Relaxed structures: Immm V3B4(001) on Pm-3m RuAl(100)

1 cell of V3B4(001) on 1 of RuAl(100), with [010] along [010]; the film is strained by +0.4% and −1.4% in the plane and +0.4% along its normal. The learned potential PET-MAD placed the film on the substrate, for up to three pairs of terminations. DFT then relaxed up to 6 Å on each side of the interface, with the rest of the substrate held and the rest of the film rigid, and the same atoms of each slab alone.

The interface (4 Al, 8 B, 4 Ru and 6 V atoms), relaxed in r2SCAN+rVV10:
22
Lattice="2.9786 0 0 0 2.9786 0 0 0 38.4" pbc="T T F"
Al 1.49 1.49 7.615
Ru 0.001 2.977 8.881
Al 1.49 1.489 10.439
Ru 0 2.978 11.888
Al 1.49 1.489 13.373
Ru 0 2.978 14.868
Al 1.49 1.488 16.3
Ru 0 2.977 17.859
V 1.49 1.488 19.38
B 0.001 2.977 20.127
B 0.001 1.487 21.018
V 1.49 2.977 21.873
B 0.001 1.487 22.747
B 0.001 2.977 23.674
V 1.49 1.487 24.352
V 2.978 2.976 25.989
B 1.489 1.487 26.67
B 1.489 2.976 27.601
V 0 1.487 28.433
B 1.488 2.976 29.332
B 1.487 1.485 30.301
V 2.976 2.977 30.827

The strained slab of Immm V3B4(001) alone (8 B and 6 V atoms), relaxed in r2SCAN+rVV10:
14
Lattice="2.9786 0 0 0 2.9786 0 0 0 25.6" pbc="T T F"
V 1.49 1.486 7.094
B 0 2.975 7.701
B 0 1.486 8.616
V 1.49 2.975 9.515
B 0 1.486 10.368
B 0 2.975 11.297
V 1.49 1.486 11.979
V 2.978 2.975 13.616
B 1.489 1.486 14.297
B 1.488 2.975 15.228
V 0 1.486 16.06
B 1.488 2.975 16.96
B 1.487 1.484 17.928
V 2.976 2.975 18.454
